Relaxed structures: P41212 SiO2(101) on P42/mnm SnO2(101)

2 cells of SiO2(101) on 3 of SnO2(101), with [010] along [010]; the film is strained by +1.7% and −4.1% in the plane and +0.3% along its normal. The learned potential PET-MAD placed the film on the substrate, for up to three pairs of terminations. DFT then relaxed up to 6 Å on each side of the interface, with the rest of the substrate held and the rest of the film rigid, and the same atoms of each slab alone.

The interface (164 O, 40 Si and 42 Sn atoms), relaxed in r2SCAN+rVV10:
246
Lattice="4.7519 0 0 0 17.195 0 0 0 51.84" pbc="T T F"
O 0.876 0.989 6.773
O 1.494 3.852 6.772
O 0.876 6.72 6.773
O 1.494 9.583 6.772
O 0.876 12.452 6.773
O 1.494 15.315 6.772
Sn 2.195 2.227 7.645
Sn 0.182 5.092 7.646
Sn 2.195 7.959 7.645
Sn 0.182 10.824 7.646
Sn 2.195 13.69 7.645
Sn 0.182 16.555 7.646
O 3.286 0.513 8.344
O 3.84 3.379 8.346
O 3.286 6.245 8.344
O 3.84 9.11 8.346
O 3.286 11.977 8.344
O 3.84 14.842 8.346
O 1.455 2.027 9.527
O 0.92 4.892 9.528
O 1.455 7.759 9.527
O 0.92 10.623 9.528
O 1.455 13.49 9.527
O 0.92 16.355 9.528
Sn 2.407 0.357 10.252
Sn 4.72 3.222 10.253
Sn 2.407 6.088 10.252
Sn 4.72 8.953 10.253
Sn 2.407 11.82 10.252
Sn 4.72 14.685 10.253
O 3.825 1.568 11.073
O 3.3 4.433 11.071
O 3.825 7.3 11.073
O 3.3 10.165 11.071
O 3.825 13.031 11.073
O 3.3 15.896 11.071
O 1.452 0.232 12.101
O 0.923 3.098 12.101
O 1.452 5.964 12.101
O 0.923 8.829 12.101
O 1.452 11.695 12.101
O 0.923 14.561 12.101
Sn 0 1.436 12.913
Sn 2.376 4.302 12.913
Sn 0 7.168 12.913
Sn 2.376 10.034 12.913
Sn 0 12.899 12.913
Sn 2.376 15.765 12.913
O 3.3 2.64 13.725
O 3.828 5.506 13.725
O 3.3 8.372 13.725
O 3.828 11.238 13.725
O 3.3 14.104 13.725
O 3.828 16.97 13.725
O 0.923 1.306 14.758
O 1.452 4.172 14.758
O 0.923 7.037 14.758
O 1.452 9.903 14.758
O 0.923 12.769 14.758
O 1.452 15.635 14.758
Sn 2.376 2.51 15.57
Sn 0 5.376 15.57
Sn 2.376 8.242 15.57
Sn 0 11.107 15.57
Sn 2.376 13.973 15.57
Sn 0 16.839 15.57
O 3.3 0.848 16.382
O 3.828 3.714 16.382
O 3.3 6.58 16.382
O 3.828 9.446 16.382
O 3.3 12.312 16.382
O 3.828 15.178 16.382
O 1.452 2.38 17.415
O 0.923 5.246 17.415
O 1.452 8.111 17.415
O 0.923 10.977 17.415
O 1.452 13.843 17.415
O 0.923 16.709 17.415
Sn 2.376 0.718 18.227
Sn 0 3.584 18.227
Sn 2.376 6.45 18.227
Sn 0 9.316 18.227
Sn 2.376 12.181 18.227
Sn 0 15.047 18.227
O 3.828 1.922 19.039
O 3.3 4.788 19.039
O 3.828 7.654 19.039
O 3.3 10.52 19.039
O 3.828 13.386 19.039
O 3.3 16.251 19.039
O 1.459 0.597 20.07
O 0.934 3.459 20.091
O 1.491 6.325 20.09
O 0.918 9.188 20.063
O 1.436 12.058 20.079
O 0.899 14.921 20.083
Sn 0.017 1.788 20.871
Sn 2.379 4.67 20.918
Sn 0.015 7.502 20.858
Sn 2.35 10.392 20.853
Sn 0.003 13.273 20.907
Sn 2.359 16.113 20.871
O 3.82 0.132 21.605
O 3.311 8.738 21.567
O 3.317 3.007 21.692
O 3.926 5.788 21.668
O 3.798 11.614 21.673
O 3.225 14.398 21.671
O 0.924 7.482 22.703
O 1.433 16.042 22.706
O 0.831 1.651 22.804
O 1.426 4.447 22.837
O 1.535 10.255 22.779
O 0.944 13.035 22.815
Sn 2.56 8.521 23.433
Sn 4.68 11.303 23.449
Sn 2.438 2.694 23.474
Sn 4.579 17.099 23.492
Sn 0.057 5.823 23.595
Sn 2.354 14.38 23.575
O 3.195 6.82 24.114
O 3.884 15.437 24.213
O 3.225 1.105 24.305
O 3.885 9.72 24.282
O 3.528 12.441 24.722
O 3.568 3.833 24.776
O 0.927 6.067 25.331
O 1.417 14.607 25.277
O 1.039 0.082 26.051
O 1.177 8.729 26.1
Si 3.372 3.306 26.332
Si 3.302 11.944 26.291
O 1.862 2.665 26.434
Si 1.438 7.121 26.419
Si 1.568 15.736 26.398
O 1.81 11.319 26.458
O 3.014 7.069 26.742
O 4.201 10.711 26.841
O 4.23 2.053 26.867
O 3.098 15.9 26.873
Si 0.942 1.43 27.011
Si 0.916 10.072 27.02
O 3.549 13.246 27.219
O 3.649 4.548 27.325
O 0.711 15.14 27.641
Si 3.871 6.111 27.699
Si 3.902 14.759 27.681
O 0.643 6.637 27.751
O 1.155 0.983 28.566
O 1.104 9.614 28.575
O 3.341 6.39 29.173
O 3.436 14.966 29.19
Si 1.233 1.335 30.162
Si 1.23 9.937 30.167
O 0.838 2.896 30.283
O 0.843 11.499 30.288
O 2.767 1.106 30.609
Si 3.002 5.945 30.64
O 2.767 9.704 30.609
Si 3.002 14.543 30.64
O 1.465 5.47 30.718
O 1.465 14.068 30.718
O 3.841 4.661 31.144
O 3.841 13.259 31.144
Si 0.626 4.186 31.223
Si 0.626 12.784 31.223
O 0.391 0.428 31.255
O 0.391 9.025 31.255
O 3.228 7.23 31.59
O 3.228 15.827 31.59
Si 3.6 0.202 31.655
Si 3.6 8.8 31.655
O 0.988 3.755 32.732
O 0.988 12.353 32.732
O 3.367 0.727 33.159
O 3.367 9.325 33.159
Si 1.224 4.281 34.236
Si 1.224 12.879 34.236
O 0.853 5.851 34.3
O 0.853 14.449 34.3
O 2.767 4.056 34.636
O 2.767 12.653 34.636
Si 3.002 0.297 34.667
O 1.465 8.419 34.745
Si 3.002 8.894 34.667
O 1.465 17.017 34.745
O 3.841 7.611 35.172
O 3.841 16.208 35.172
O 0.391 3.377 35.282
Si 0.626 7.136 35.251
O 0.391 11.974 35.282
Si 0.626 15.733 35.251
O 3.228 1.581 35.618
O 3.228 10.179 35.618
Si 3.6 3.151 35.682
Si 3.6 11.749 35.682
O 0.988 6.704 36.76
O 0.988 15.302 36.76
O 3.367 3.677 37.186
O 3.367 12.274 37.186
O 0.853 0.203 38.328
Si 1.224 7.23 38.263
O 0.853 8.801 38.328
Si 1.224 15.828 38.263
Si 3.002 3.246 38.695
O 2.767 7.005 38.663
Si 3.002 11.844 38.695
O 2.767 15.602 38.663
O 1.465 2.771 38.772
O 1.465 11.368 38.772
O 3.841 1.962 39.199
O 3.841 10.56 39.199
Si 0.626 1.487 39.278
O 0.391 6.326 39.309
Si 0.626 10.085 39.278
O 0.391 14.924 39.309
O 3.231 4.523 39.665
Si 3.599 6.097 39.699
O 3.231 13.12 39.665
Si 3.599 14.695 39.699
O 1.013 1.095 40.777
O 1.013 9.692 40.777
O 3.374 6.562 41.232
O 3.374 15.16 41.232
Si 1.496 1.246 42.299
Si 1.496 9.843 42.299
O 3.045 0.908 42.409
O 3.045 9.505 42.409
O 1.27 2.899 42.633
O 1.27 11.496 42.633
Si 3.177 6.149 42.766
Si 3.177 14.746 42.766
Si 0.74 4.317 42.913
Si 0.74 12.915 42.913
O 3.974 4.696 43.021
O 1.637 5.597 42.966
O 3.974 13.294 43.021
O 1.637 14.195 42.966
O 0.635 0.369 43.292
O 0.635 8.967 43.292
Si 3.813 0.352 43.802
O 3.513 7.28 43.795
Si 3.813 8.949 43.802
O 3.513 15.878 43.795
O 3.453 1.152 45.059
O 3.453 9.75 45.059

The strained slab of P41212 SiO2(101) alone (80 O and 40 Si atoms), relaxed in r2SCAN+rVV10:
120
Lattice="4.7519 0 0 0 17.195 0 0 0 33.6" pbc="T T F"
O 1.094 6.101 6.915
O 1.095 14.698 6.915
O 1.198 0.127 7.968
Si 1.503 7.05 8.04
O 1.198 8.724 7.968
Si 1.504 15.648 8.041
O 3.086 7.115 8.522
O 3.087 15.713 8.522
O 4.109 1.896 8.682
O 1.7 2.73 8.735
O 4.109 10.493 8.682
O 1.7 11.327 8.736
Si 3.202 3.166 8.766
Si 3.202 11.763 8.766
Si 0.864 1.296 8.953
Si 0.864 9.893 8.953
O 3.718 4.568 9.132
O 3.719 13.165 9.132
Si 3.954 6.213 9.488
O 0.742 6.613 9.492
Si 3.954 14.81 9.488
O 0.742 15.21 9.492
O 0.982 0.902 10.511
O 0.982 9.499 10.511
O 3.409 6.333 11
O 3.41 14.931 11
Si 1.22 1.328 12.049
Si 1.22 9.926 12.049
O 0.852 2.901 12.112
O 0.852 11.498 12.112
O 2.765 1.101 12.451
Si 3 5.94 12.483
O 2.765 9.699 12.451
Si 3 14.537 12.483
O 1.463 5.465 12.56
O 1.463 14.062 12.56
O 3.84 4.656 12.987
O 3.84 13.254 12.987
O 0.389 0.422 13.097
Si 0.624 4.181 13.066
O 0.389 9.02 13.097
Si 0.624 12.779 13.066
O 3.226 7.224 13.433
O 3.226 15.822 13.433
Si 3.598 0.197 13.497
Si 3.598 8.794 13.497
O 0.986 3.75 14.575
O 0.986 12.348 14.575
O 3.365 0.722 15.001
O 3.365 9.32 15.001
Si 1.222 4.276 16.079
O 0.851 5.846 16.143
Si 1.222 12.874 16.079
O 0.851 14.444 16.143
Si 3 0.292 16.51
O 2.765 4.05 16.479
Si 3 8.889 16.51
O 2.765 12.648 16.479
O 1.463 8.414 16.588
O 1.463 17.012 16.588
O 3.84 7.606 17.014
O 3.84 16.203 17.014
O 0.389 3.372 17.125
Si 0.624 7.13 17.093
O 0.389 11.969 17.125
Si 0.624 15.728 17.093
O 3.226 1.576 17.46
Si 3.598 3.146 17.525
O 3.226 10.174 17.46
Si 3.598 11.744 17.525
O 0.986 6.699 18.602
O 0.986 15.297 18.602
O 3.365 3.671 19.029
O 3.365 12.269 19.029
Si 1.222 7.225 20.106
Si 1.222 15.823 20.106
O 0.851 0.198 20.17
O 0.851 8.796 20.17
Si 3 3.241 20.537
O 2.765 7 20.506
Si 3 11.839 20.537
O 2.765 15.597 20.506
O 1.463 2.766 20.615
O 1.463 11.363 20.615
O 3.84 1.957 21.041
O 3.84 10.555 21.041
Si 0.624 1.482 21.12
Si 0.624 10.08 21.12
O 0.389 6.321 21.152
O 0.389 14.918 21.152
O 3.229 4.518 21.507
Si 3.597 6.092 21.541
O 3.229 13.115 21.507
Si 3.597 14.69 21.541
O 1.011 1.09 22.62
O 1.011 9.687 22.62
O 3.372 6.557 23.075
O 3.372 15.155 23.075
Si 1.494 1.241 24.141
Si 1.494 9.838 24.141
O 3.043 0.902 24.252
O 3.043 9.5 24.252
O 1.268 2.894 24.475
O 1.268 11.491 24.475
Si 3.175 6.144 24.609
Si 3.175 14.741 24.609
Si 0.738 4.312 24.756
O 1.635 5.592 24.808
Si 0.738 12.909 24.756
O 1.635 14.19 24.808
O 3.972 4.691 24.864
O 3.972 13.289 24.864
O 0.633 0.364 25.135
O 0.633 8.962 25.135
Si 3.811 0.346 25.645
O 3.511 7.275 25.638
Si 3.811 8.944 25.645
O 3.511 15.873 25.638
O 3.451 1.147 26.902
O 3.451 9.745 26.902
